Relaxed structures from a DFT study of S at the coincidence interface of Cu(111) with N-terminated wurtzite AlN(000-1)

They can include metastable forms and reference structures, such as a clean host or a free molecule. Learned potentials proposed many of the starting structures, and made any amorphous part.

A slab (Al36Cu88N36, net moment 5.9 μB), relaxed in r2SCAN with the first 31 atoms held:
160
Lattice="8.849 2.1896 0 -6.3207 6.5687 0 0 0 35.87" pbc="T T F"
N 1.267 1.196 14.029
N 4.219 1.945 14.029
N 7.164 2.667 14.021
N -0.851 3.387 14.015
N 2.095 4.127 14.029
N 5.051 4.865 14.015
N -2.94 5.584 14.015
N -0.003 6.316 14.021
N 2.949 7.043 14.021
Al 0.829 2.896 14.648
Al 3.787 3.656 14.648
Al -3.355 7.284 14.648
Al -4.211 4.38 14.658
Al 6.729 4.367 14.658
Al -1.257 5.089 14.658
Al 1.676 5.836 14.672
Al -0.412 8.021 14.672
Al 2.525 8.737 14.672
Cu -0.004 0.984 17.049
Cu 6.314 3.134 16.995
Cu -1.249 3.168 16.955
Cu -2.552 5.348 16.955
Cu 0.017 5.346 16.995
Cu 2.546 5.334 17.049
Cu 5.061 5.319 16.955
Cu -5.071 5.355 16.995
Cu -1.282 7.519 17.049
Cu 1.263 7.531 16.978
Cu 2.513 0.97 17.111
Cu 3.792 3.136 17.111
Cu 1.276 3.161 17.111
N 0.842 2.909 6.504
N 4.634 6.559 6.503
N -0.424 8.018 6.503
N 3.791 3.639 6.73
N 6.741 4.369 6.73
N -1.265 5.098 6.73
N 1.684 5.828 6.73
N -3.372 7.289 6.731
N 2.527 8.748 6.728
Al 1.244 1.284 7.07
Al 4.289 1.914 7.069
Al 7.104 2.61 7.067
Al -0.767 3.373 7.068
Al 2.048 4.07 7.07
Al 5.036 4.933 7.068
Al -3.008 5.53 7.068
Al -0.021 6.393 7.067
Al 3.025 7.023 7.067
N 1.265 1.201 9.018
N 4.208 1.938 9.018
N 7.165 2.668 9.016
N -0.848 3.396 9.017
N 2.108 4.128 9.018
N 5.055 4.851 9.017
N -2.947 5.59 9.017
N 0 6.311 9.016
N 2.943 7.047 9.016
Al 0.842 2.908 9.586
Al 3.79 3.639 9.596
Al 6.74 4.368 9.592
Al -1.264 5.098 9.592
Al 1.684 5.829 9.595
Al 4.634 6.56 9.581
Al -3.372 7.289 9.597
Al -0.423 8.018 9.584
Al 2.527 8.748 9.594
N 0.842 2.907 11.513
N 3.789 3.64 11.519
N 6.738 4.367 11.512
N -1.262 5.097 11.512
N 1.685 5.829 11.516
N 4.634 6.562 11.506
N -3.37 7.29 11.519
N -0.423 8.017 11.509
N 2.526 8.749 11.515
Al 1.263 1.203 12.104
Al 4.216 1.938 12.104
Al 7.161 2.665 12.1
Al -0.847 3.392 12.094
Al 2.102 4.127 12.104
Al 5.053 4.86 12.094
Al -2.947 5.584 12.094
Al -0.001 6.315 12.1
Al 2.949 7.046 12.1
Cu -0.01 2.425 19.12
Cu 5.068 2.409 19.132
Cu 7.581 2.411 19.109
Cu -3.803 4.604 19.064
Cu -1.268 4.617 19.064
Cu 1.263 4.625 19.132
Cu 3.798 4.611 19.121
Cu 6.326 4.604 19.064
Cu -5.075 6.791 19.131
Cu -2.533 6.789 19.121
Cu 0.004 6.801 19.11
Cu 2.52 6.803 19.11
Cu 2.526 2.419 19.162
Cu -2.535 3.873 21.131
Cu -1.278 1.681 21.162
Cu 1.252 1.681 21.185
Cu 3.792 1.68 21.186
Cu 6.319 1.679 21.181
Cu -0.013 3.876 21.165
Cu 2.522 3.881 21.186
Cu 5.055 3.877 21.166
Cu -3.798 6.057 21.165
Cu -1.264 6.058 21.162
Cu 1.259 6.069 21.181
Cu 3.789 6.07 21.162
Cu 2.518 8.251 21.181
Cu 2.519 0.949 23.238
Cu -0.015 0.952 23.239
Cu -1.278 3.142 23.222
Cu 1.253 3.144 23.237
Cu 3.787 3.142 23.237
Cu 6.31 3.141 23.238
Cu -5.065 5.332 23.238
Cu -2.535 5.326 23.222
Cu -0.009 5.331 23.238
Cu 2.523 5.337 23.239
Cu 5.051 5.335 23.222
Cu -1.271 7.515 23.238
Cu 1.255 7.521 23.25
Cu -0.017 2.412 25.289
Cu 2.516 2.407 25.293
Cu 5.05 2.405 25.299
Cu 7.574 2.407 25.308
Cu -3.805 4.595 25.295
Cu -1.277 4.597 25.295
Cu 1.252 4.603 25.301
Cu 3.788 4.599 25.289
Cu 6.311 4.597 25.294
Cu -5.073 6.783 25.3
Cu -2.542 6.778 25.289
Cu -0.013 6.787 25.308
Cu 2.517 6.786 25.308
Cu 1.245 1.667 27.33
Cu 3.789 1.668 27.33
Cu -2.539 3.862 27.346
Cu 2.517 3.872 27.33
Cu -1.29 1.662 27.361
Cu 6.314 1.692 27.376
Cu -0.008 3.881 27.361
Cu 5.06 3.851 27.36
Cu -3.821 6.044 27.36
Cu -1.259 6.044 27.36
Cu 1.233 6.048 27.378
Cu 3.78 6.07 27.36
Cu 2.531 8.227 27.378
Cu 0.001 0.963 29.326
Cu -1.278 3.14 29.33
Cu -2.542 5.316 29.329
Cu 2.528 5.304 29.325
Cu 5.054 5.322 29.329
Cu -1.298 7.513 29.325
Cu 1.251 7.514 29.313
Cu 2.536 0.955 29.351
Cu 1.256 3.111 29.351
Cu 3.761 3.143 29.351

A slab (Al36Cu87N36S, net moment 5.9 μB), relaxed in r2SCAN with the first 31 atoms held:
160
Lattice="8.849 2.1896 0 -6.3207 6.5687 0 0 0 35.87" pbc="T T F"
N 1.267 1.196 14.029
N 4.219 1.945 14.029
N 7.164 2.667 14.021
N -0.851 3.387 14.015
N 2.095 4.127 14.029
N 5.051 4.865 14.015
N -2.94 5.584 14.015
N -0.003 6.316 14.021
N 2.949 7.043 14.021
Al 0.829 2.896 14.648
Al 3.787 3.656 14.648
Al -3.355 7.284 14.648
Al -4.211 4.38 14.658
Al 6.729 4.367 14.658
Al -1.257 5.089 14.658
Al 1.676 5.836 14.672
Al -0.412 8.021 14.672
Al 2.525 8.737 14.672
Cu -0.004 0.984 17.049
Cu 6.314 3.134 16.995
Cu -1.249 3.168 16.955
Cu -2.552 5.348 16.955
Cu 0.017 5.346 16.995
Cu 2.546 5.334 17.049
Cu 5.061 5.319 16.955
Cu -5.071 5.355 16.995
Cu -1.282 7.519 17.049
Cu 1.263 7.531 16.978
Cu 2.513 0.97 17.111
Cu 3.792 3.136 17.111
Cu 1.276 3.161 17.111
N 0.842 2.909 6.503
N 4.634 6.559 6.502
N -0.423 8.018 6.501
N 3.791 3.639 6.729
N 6.741 4.369 6.729
N -1.265 5.098 6.729
N 1.685 5.828 6.728
N -3.372 7.288 6.729
N 2.527 8.748 6.729
Al 1.244 1.284 7.069
Al 4.29 1.914 7.069
Al 7.104 2.61 7.067
Al -0.767 3.373 7.068
Al 2.048 4.07 7.069
Al 5.035 4.933 7.067
Al -3.008 5.53 7.067
Al -0.02 6.393 7.067
Al 3.025 7.023 7.067
N 1.265 1.201 9.018
N 4.208 1.938 9.017
N 7.166 2.669 9.015
N -0.848 3.396 9.016
N 2.109 4.129 9.018
N 5.055 4.851 9.016
N -2.947 5.59 9.016
N 0.001 6.31 9.015
N 2.943 7.047 9.015
Al 0.842 2.908 9.585
Al 3.79 3.639 9.596
Al 6.74 4.368 9.592
Al -1.264 5.098 9.592
Al 1.685 5.829 9.595
Al 4.634 6.56 9.58
Al -3.372 7.289 9.596
Al -0.423 8.018 9.583
Al 2.527 8.748 9.595
N 0.842 2.907 11.512
N 3.789 3.64 11.519
N 6.737 4.367 11.512
N -1.262 5.097 11.512
N 1.685 5.829 11.515
N 4.634 6.562 11.505
N -3.37 7.29 11.519
N -0.423 8.017 11.508
N 2.526 8.749 11.515
Al 1.263 1.203 12.104
Al 4.216 1.938 12.104
Al 7.161 2.665 12.099
Al -0.847 3.392 12.094
Al 2.102 4.127 12.104
Al 5.054 4.86 12.094
Al -2.947 5.584 12.094
Al 0 6.315 12.099
Al 2.949 7.046 12.099
Cu -0.011 2.423 19.119
Cu 5.066 2.409 19.133
Cu 7.578 2.411 19.109
Cu -3.803 4.603 19.067
Cu -1.268 4.618 19.067
Cu 1.26 4.624 19.131
Cu 3.798 4.612 19.115
Cu 6.328 4.604 19.066
Cu -5.078 6.789 19.135
Cu -2.536 6.787 19.121
Cu 0 6.8 19.11
Cu 2.517 6.802 19.106
Cu 2.523 2.417 19.16
Cu -2.534 3.875 21.134
Cu -1.273 1.68 21.167
Cu 1.251 1.68 21.186
Cu 3.79 1.68 21.186
Cu 6.317 1.682 21.184
Cu -0.013 3.877 21.162
Cu 2.524 3.884 21.175
Cu 5.056 3.881 21.159
Cu -3.8 6.057 21.171
Cu -1.27 6.061 21.168
Cu 1.254 6.073 21.177
Cu 3.786 6.073 21.159
Cu 2.51 8.247 21.185
Cu -0.005 0.938 23.25
Cu 2.52 0.947 23.245
Cu -1.272 3.143 23.22
Cu 1.257 3.146 23.222
Cu 3.787 3.144 23.22
Cu 6.311 3.142 23.227
Cu -5.069 5.334 23.239
Cu -2.538 5.327 23.237
Cu -0.015 5.334 23.234
Cu 2.515 5.343 23.223
Cu 5.051 5.342 23.215
Cu -1.279 7.517 23.252
Cu 1.236 7.519 23.268
Cu -0.003 2.404 25.268
Cu 2.522 2.409 25.279
Cu 5.046 2.421 25.293
Cu 7.567 2.417 25.314
Cu -3.792 4.584 25.314
Cu -1.289 4.579 25.312
Cu 1.253 4.615 25.273
Cu 3.786 4.609 25.253
Cu 6.312 4.618 25.273
Cu -5.043 6.76 25.342
Cu -2.542 6.762 25.328
Cu 2.496 6.802 25.293
Cu -0.051 6.768 25.352
Cu 1.274 1.664 27.335
Cu 3.785 1.681 27.325
Cu -1.293 1.758 27.3
Cu 0.045 3.876 27.286
Cu 2.535 3.895 27.302
Cu 5.059 3.943 27.301
Cu 3.726 6.072 27.279
Cu 6.291 1.697 27.356
Cu -3.815 5.966 27.433
Cu -1.295 5.957 27.438
Cu 1.202 6.078 27.398
Cu 2.538 8.254 27.392
Cu -1.323 3.35 29.209
Cu 5.081 5.513 29.213
Cu -0.081 1.129 29.314
Cu 1.297 3.166 29.298
Cu 3.813 3.239 29.336
Cu 6.29 3.238 29.333
Cu 2.535 5.387 29.288
Cu 1.251 7.625 29.337
Cu 2.522 1.001 29.378
S -2.555 5.41 29.359
Cu -1.277 7.589 29.385

A slab (Al36Cu88N36, net moment 5.9 μB), relaxed in r2SCAN with the first 31 atoms held:
160
Lattice="8.849 2.1896 0 -6.3207 6.5687 0 0 0 35.87" pbc="T T F"
N 1.267 1.196 14.029
N 4.219 1.945 14.029
N 7.164 2.667 14.021
N -0.851 3.387 14.015
N 2.095 4.127 14.029
N 5.051 4.865 14.015
N -2.94 5.584 14.015
N -0.003 6.316 14.021
N 2.949 7.043 14.021
Al 0.829 2.896 14.648
Al 3.787 3.656 14.648
Al -3.355 7.284 14.648
Al -4.211 4.38 14.658
Al 6.729 4.367 14.658
Al -1.257 5.089 14.658
Al 1.676 5.836 14.672
Al -0.412 8.021 14.672
Al 2.525 8.737 14.672
Cu -0.004 0.984 17.049
Cu 6.314 3.134 16.995
Cu -1.249 3.168 16.955
Cu -2.552 5.348 16.955
Cu 0.017 5.346 16.995
Cu 2.546 5.334 17.049
Cu 5.061 5.319 16.955
Cu -5.071 5.355 16.995
Cu -1.282 7.519 17.049
Cu 1.263 7.531 16.978
Cu 2.513 0.97 17.111
Cu 3.792 3.136 17.111
Cu 1.276 3.161 17.111
N 0.842 2.909 6.502
N 4.634 6.559 6.502
N -0.423 8.018 6.501
N 3.791 3.639 6.729
N 6.741 4.369 6.729
N -1.265 5.099 6.729
N 1.685 5.829 6.728
N -3.372 7.289 6.729
N 2.527 8.749 6.728
Al 1.244 1.284 7.069
Al 4.29 1.914 7.068
Al 7.104 2.61 7.067
Al -0.767 3.373 7.067
Al 2.048 4.07 7.069
Al 5.036 4.934 7.067
Al -3.008 5.531 7.067
Al -0.02 6.394 7.066
Al 3.025 7.023 7.066
N 1.265 1.201 9.018
N 4.208 1.938 9.017
N 7.166 2.669 9.015
N -0.848 3.396 9.016
N 2.108 4.129 9.018
N 5.055 4.851 9.016
N -2.946 5.59 9.016
N 0.001 6.311 9.015
N 2.943 7.047 9.015
Al 0.842 2.908 9.585
Al 3.79 3.639 9.596
Al 6.74 4.368 9.592
Al -1.264 5.098 9.592
Al 1.685 5.829 9.594
Al 4.634 6.56 9.58
Al -3.372 7.289 9.596
Al -0.423 8.018 9.583
Al 2.527 8.748 9.594
N 0.842 2.907 11.513
N 3.789 3.64 11.519
N 6.738 4.367 11.511
N -1.262 5.097 11.512
N 1.685 5.829 11.515
N 4.634 6.562 11.505
N -3.37 7.29 11.519
N -0.423 8.017 11.508
N 2.526 8.749 11.515
Al 1.263 1.203 12.104
Al 4.216 1.938 12.104
Al 7.161 2.665 12.099
Al -0.847 3.392 12.094
Al 2.102 4.127 12.104
Al 5.054 4.86 12.094
Al -2.947 5.584 12.094
Al 0 6.315 12.099
Al 2.949 7.046 12.099
Cu -0.011 2.424 19.118
Cu 5.068 2.408 19.132
Cu 7.58 2.411 19.11
Cu -3.803 4.602 19.066
Cu -1.269 4.615 19.066
Cu 1.261 4.624 19.132
Cu 3.799 4.611 19.119
Cu 6.326 4.603 19.066
Cu -5.076 6.789 19.131
Cu -2.534 6.787 19.121
Cu 0.002 6.799 19.109
Cu 2.519 6.801 19.11
Cu 2.525 2.418 19.16
Cu -2.537 3.872 21.136
Cu -1.276 1.681 21.164
Cu 1.252 1.68 21.181
Cu 3.791 1.679 21.183
Cu 6.319 1.679 21.18
Cu -0.015 3.875 21.164
Cu 2.521 3.882 21.181
Cu 5.056 3.878 21.165
Cu -3.801 6.054 21.167
Cu -1.27 6.056 21.163
Cu 1.254 6.068 21.181
Cu 3.786 6.067 21.164
Cu 2.516 8.247 21.183
Cu -0.009 0.948 23.239
Cu 2.518 0.947 23.234
Cu -1.278 3.142 23.226
Cu 1.253 3.143 23.227
Cu 3.785 3.143 23.228
Cu 6.313 3.14 23.229
Cu -5.068 5.327 23.242
Cu -2.54 5.322 23.232
Cu -0.016 5.329 23.235
Cu 2.514 5.335 23.238
Cu 5.048 5.335 23.227
Cu -1.273 7.516 23.237
Cu 1.252 7.518 23.256
Cu -0.018 2.413 25.281
Cu 2.516 2.408 25.28
Cu 5.05 2.411 25.285
Cu 7.577 2.407 25.303
Cu -3.793 4.582 25.315
Cu -1.295 4.582 25.312
Cu 1.239 4.598 25.295
Cu 3.782 4.607 25.283
Cu 6.308 4.611 25.291
Cu -5.064 6.772 25.304
Cu -2.54 6.767 25.289
Cu -0.021 6.772 25.314
Cu 2.513 6.781 25.317
Cu -1.292 1.7 27.308
Cu 1.238 1.675 27.323
Cu 3.778 1.655 27.313
Cu 6.312 1.671 27.339
Cu -0.03 3.888 27.346
Cu 2.521 3.879 27.321
Cu 5.05 3.882 27.308
Cu -3.812 6.026 27.351
Cu -1.281 6.011 27.36
Cu 1.223 6.042 27.395
Cu 3.803 6.079 27.353
Cu 2.547 8.219 27.391
Cu -0.042 1.005 29.332
Cu 2.518 0.95 29.324
Cu 1.258 3.135 29.323
Cu -1.324 3.161 29.274
Cu -2.563 5.284 29.263
Cu 2.552 5.329 29.309
Cu 5.084 5.322 29.286
Cu -1.3 7.516 29.331
Cu 1.238 7.543 29.338
Cu 3.782 3.147 29.353
Cu 6.3 3.139 29.356

A slab (Al36Cu87N36S, net moment 5.9 μB), relaxed in r2SCAN with the first 31 atoms held:
160
Lattice="8.849 2.1896 0 -6.3207 6.5687 0 0 0 35.87" pbc="T T F"
N 1.267 1.196 14.029
N 4.219 1.945 14.029
N 7.164 2.667 14.021
N -0.851 3.387 14.015
N 2.095 4.127 14.029
N 5.051 4.865 14.015
N -2.94 5.584 14.015
N -0.003 6.316 14.021
N 2.949 7.043 14.021
Al 0.829 2.896 14.648
Al 3.787 3.656 14.648
Al -3.355 7.284 14.648
Al -4.211 4.38 14.658
Al 6.729 4.367 14.658
Al -1.257 5.089 14.658
Al 1.676 5.836 14.672
Al -0.412 8.021 14.672
Al 2.525 8.737 14.672
Cu -0.004 0.984 17.049
Cu 6.314 3.134 16.995
Cu -1.249 3.168 16.955
Cu -2.552 5.348 16.955
Cu 0.017 5.346 16.995
Cu 2.546 5.334 17.049
Cu 5.061 5.319 16.955
Cu -5.071 5.355 16.995
Cu -1.282 7.519 17.049
Cu 1.263 7.531 16.978
Cu 2.513 0.97 17.111
Cu 3.792 3.136 17.111
Cu 1.276 3.161 17.111
N 0.842 2.909 6.502
N 4.634 6.559 6.502
N -0.423 8.018 6.501
N 3.791 3.639 6.729
N 6.741 4.369 6.729
N -1.265 5.098 6.729
N 1.684 5.828 6.728
N -3.372 7.289 6.729
N 2.527 8.748 6.728
Al 1.244 1.284 7.069
Al 4.29 1.914 7.068
Al 7.104 2.61 7.066
Al -0.767 3.373 7.067
Al 2.047 4.07 7.069
Al 5.036 4.934 7.067
Al -3.009 5.53 7.067
Al -0.021 6.393 7.066
Al 3.025 7.023 7.066
N 1.265 1.201 9.017
N 4.208 1.938 9.017
N 7.166 2.669 9.015
N -0.848 3.396 9.016
N 2.109 4.129 9.017
N 5.055 4.851 9.016
N -2.947 5.59 9.016
N 0 6.311 9.015
N 2.943 7.047 9.014
Al 0.842 2.908 9.585
Al 3.79 3.639 9.596
Al 6.74 4.368 9.592
Al -1.264 5.098 9.592
Al 1.684 5.829 9.594
Al 4.634 6.56 9.58
Al -3.372 7.289 9.596
Al -0.423 8.018 9.583
Al 2.527 8.748 9.594
N 0.842 2.907 11.512
N 3.789 3.64 11.519
N 6.738 4.367 11.511
N -1.262 5.097 11.512
N 1.685 5.829 11.515
N 4.634 6.562 11.505
N -3.37 7.29 11.519
N -0.423 8.017 11.508
N 2.526 8.749 11.515
Al 1.263 1.203 12.104
Al 4.216 1.938 12.104
Al 7.161 2.665 12.099
Al -0.847 3.392 12.093
Al 2.102 4.127 12.104
Al 5.054 4.86 12.094
Al -2.947 5.584 12.094
Al -0.001 6.315 12.099
Al 2.949 7.046 12.099
Cu -0.013 2.419 19.119
Cu 5.065 2.403 19.135
Cu 7.577 2.407 19.109
Cu -3.805 4.598 19.063
Cu -1.269 4.612 19.065
Cu 1.26 4.621 19.134
Cu 3.796 4.605 19.122
Cu 6.323 4.599 19.063
Cu -5.078 6.786 19.133
Cu -2.534 6.784 19.117
Cu 0.001 6.796 19.112
Cu 2.517 6.798 19.108
Cu 2.524 2.415 19.162
Cu -2.536 3.868 21.128
Cu -1.281 1.678 21.163
Cu 1.249 1.676 21.186
Cu 3.787 1.672 21.189
Cu 6.316 1.678 21.186
Cu -0.014 3.869 21.166
Cu 2.52 3.875 21.188
Cu 5.054 3.872 21.166
Cu -3.798 6.053 21.161
Cu -1.268 6.051 21.162
Cu 1.256 6.065 21.182
Cu 3.787 6.066 21.159
Cu 2.512 8.249 21.181
Cu -0.019 0.948 23.246
Cu 2.509 0.935 23.246
Cu -1.28 3.138 23.222
Cu 1.252 3.135 23.236
Cu 3.788 3.131 23.235
Cu 6.31 3.136 23.245
Cu -5.07 5.331 23.224
Cu -2.542 5.316 23.224
Cu -0.009 5.326 23.236
Cu 2.523 5.33 23.232
Cu 5.05 5.327 23.22
Cu -1.272 7.504 23.238
Cu 1.248 7.515 23.253
Cu -0.014 2.408 25.295
Cu 2.512 2.387 25.29
Cu 5.052 2.389 25.299
Cu 7.577 2.382 25.323
Cu -3.825 4.59 25.284
Cu -1.277 4.601 25.291
Cu 1.256 4.608 25.29
Cu 3.775 4.588 25.283
Cu 6.317 4.591 25.292
Cu -5.09 6.769 25.322
Cu -2.533 6.772 25.291
Cu 0.004 6.768 25.335
Cu 2.498 6.774 25.293
Cu 3.783 1.661 27.343
Cu -2.564 3.867 27.334
Cu -0.012 3.896 27.304
Cu 2.49 3.853 27.296
Cu 5.029 3.879 27.334
Cu 3.721 6.045 27.316
Cu -3.796 6.059 27.336
Cu -1.263 1.639 27.357
Cu 1.241 1.636 27.385
Cu 6.304 1.656 27.374
Cu -1.22 6.065 27.376
Cu 2.518 8.177 27.396
Cu 1.21 4.935 29.14
Cu 2.508 2.498 29.321
Cu 5.02 2.461 29.347
Cu -0.003 2.581 29.322
Cu -1.37 4.625 29.331
Cu -2.557 6.825 29.317
Cu 7.631 2.427 29.368
Cu -3.858 4.62 29.373
Cu 3.768 4.623 29.376
Cu 6.321 4.577 29.378
S 2.585 6.816 29.396

A slab (Al36Cu88N36, net moment 5.9 μB), relaxed in r2SCAN with the first 31 atoms held:
160
Lattice="8.849 2.1896 0 -6.3207 6.5687 0 0 0 35.87" pbc="T T F"
N 1.267 1.196 14.029
N 4.219 1.945 14.029
N 7.164 2.667 14.021
N -0.851 3.387 14.015
N 2.095 4.127 14.029
N 5.051 4.865 14.015
N -2.94 5.584 14.015
N -0.003 6.316 14.021
N 2.949 7.043 14.021
Al 0.829 2.896 14.648
Al 3.787 3.656 14.648
Al -3.355 7.284 14.648
Al -4.211 4.38 14.658
Al 6.729 4.367 14.658
Al -1.257 5.089 14.658
Al 1.676 5.836 14.672
Al -0.412 8.021 14.672
Al 2.525 8.737 14.672
Cu -0.004 0.984 17.049
Cu 6.314 3.134 16.995
Cu -1.249 3.168 16.955
Cu -2.552 5.348 16.955
Cu 0.017 5.346 16.995
Cu 2.546 5.334 17.049
Cu 5.061 5.319 16.955
Cu -5.071 5.355 16.995
Cu -1.282 7.519 17.049
Cu 1.263 7.531 16.978
Cu 2.513 0.97 17.111
Cu 3.792 3.136 17.111
Cu 1.276 3.161 17.111
N 0.842 2.909 6.502
N 4.634 6.559 6.502
N -0.423 8.018 6.501
N 3.791 3.639 6.729
N 6.741 4.369 6.728
N -1.265 5.098 6.728
N 1.684 5.828 6.728
N -3.372 7.288 6.729
N 2.527 8.748 6.728
Al 1.244 1.284 7.069
Al 4.29 1.914 7.068
Al 7.104 2.61 7.066
Al -0.767 3.373 7.067
Al 2.048 4.07 7.069
Al 5.036 4.933 7.067
Al -3.008 5.53 7.067
Al -0.02 6.393 7.066
Al 3.025 7.023 7.066
N 1.265 1.201 9.017
N 4.208 1.938 9.017
N 7.166 2.669 9.015
N -0.848 3.396 9.016
N 2.108 4.129 9.017
N 5.055 4.851 9.016
N -2.947 5.59 9.016
N 0.001 6.31 9.015
N 2.943 7.047 9.015
Al 0.842 2.908 9.585
Al 3.79 3.639 9.596
Al 6.74 4.368 9.592
Al -1.264 5.098 9.592
Al 1.685 5.829 9.594
Al 4.633 6.56 9.58
Al -3.372 7.289 9.596
Al -0.423 8.018 9.583
Al 2.527 8.748 9.594
N 0.842 2.907 11.512
N 3.789 3.64 11.519
N 6.738 4.367 11.511
N -1.262 5.097 11.512
N 1.685 5.829 11.515
N 4.634 6.562 11.505
N -3.37 7.29 11.519
N -0.423 8.017 11.508
N 2.526 8.749 11.515
Al 1.263 1.203 12.104
Al 4.216 1.938 12.104
Al 7.161 2.665 12.099
Al -0.847 3.392 12.094
Al 2.102 4.127 12.104
Al 5.054 4.86 12.094
Al -2.947 5.584 12.094
Al -0.001 6.315 12.099
Al 2.949 7.046 12.099
Cu -0.011 2.426 19.12
Cu 5.068 2.411 19.134
Cu 7.58 2.413 19.108
Cu -3.803 4.606 19.064
Cu -1.267 4.618 19.064
Cu 1.263 4.627 19.134
Cu 3.798 4.614 19.12
Cu 6.325 4.607 19.065
Cu -5.075 6.794 19.132
Cu -2.532 6.79 19.119
Cu 0.004 6.802 19.111
Cu 2.519 6.805 19.11
Cu 2.526 2.422 19.163
Cu -2.535 3.88 21.131
Cu -1.278 1.686 21.16
Cu 1.253 1.688 21.186
Cu 3.793 1.684 21.188
Cu 6.318 1.686 21.183
Cu -0.01 3.881 21.165
Cu 2.525 3.886 21.192
Cu 5.054 3.884 21.164
Cu -3.798 6.064 21.162
Cu -1.264 6.061 21.161
Cu 1.258 6.074 21.184
Cu 3.788 6.077 21.162
Cu 2.514 8.257 21.18
Cu -0.015 0.962 23.238
Cu 2.519 0.957 23.243
Cu -1.277 3.15 23.217
Cu 3.794 3.145 23.241
Cu 6.309 3.15 23.234
Cu 1.257 3.151 23.239
Cu -5.069 5.346 23.228
Cu -2.538 5.334 23.223
Cu -0.007 5.338 23.238
Cu 2.523 5.346 23.242
Cu 5.05 5.343 23.218
Cu -1.269 7.518 23.239
Cu 1.251 7.526 23.255
Cu -0.01 2.421 25.29
Cu 2.523 2.418 25.303
Cu 5.066 2.394 25.309
Cu 7.571 2.405 25.299
Cu -3.818 4.61 25.277
Cu -1.273 4.61 25.287
Cu 1.253 4.624 25.304
Cu 3.776 4.606 25.285
Cu 6.308 4.608 25.279
Cu -5.071 6.798 25.301
Cu -2.533 6.787 25.299
Cu -0.001 6.777 25.327
Cu 2.498 6.797 25.315
Cu -1.292 1.667 27.331
Cu 3.798 1.666 27.348
Cu -2.554 3.882 27.326
Cu -0.02 3.887 27.323
Cu 2.488 3.912 27.326
Cu 5.034 3.872 27.328
Cu 3.755 6.079 27.313
Cu 6.356 1.595 27.393
Cu 1.254 1.685 27.366
Cu -3.818 6.079 27.36
Cu -1.231 6.052 27.374
Cu 2.541 8.283 27.362
Cu 2.28 6.696 29.133
Cu -0.066 2.432 29.341
Cu 2.527 2.428 29.34
Cu 7.55 2.433 29.329
Cu 1.191 4.541 29.331
Cu -3.873 4.592 29.331
Cu -2.538 6.787 29.326
Cu 5.023 2.434 29.354
Cu -1.344 4.58 29.357
Cu 3.717 4.633 29.361
Cu 6.263 4.598 29.389
